Relaxed surfaces of SeSb2Te2 (R-3m)

Miller indices refer to the conventional cell with roughly a = 4.2 Å, c = 29.9 Å. A slab's termination, or an adsorbate's site, needn't be the most stable one. Unless it was free, the lattice is the bulk crystal's, which may come from another functional.

A (0001) slab (4 Sb, 2 Se and 4 Te atoms), relaxed in r2SCAN+D4:
10
Lattice="4.2022 0 0 -2.1011 3.6392 0 0 0 31.5448" pbc="T T F"
Te 0 0 7.138
Sb 2.101 1.213 8.86
Se 0 2.426 10.649
Sb 0 0 12.429
Te 2.101 1.213 14.16
Te 0 2.426 17.385
Sb 0 0 19.116
Se 2.101 1.213 20.896
Sb 0 2.426 22.685
Te 0 0 24.406
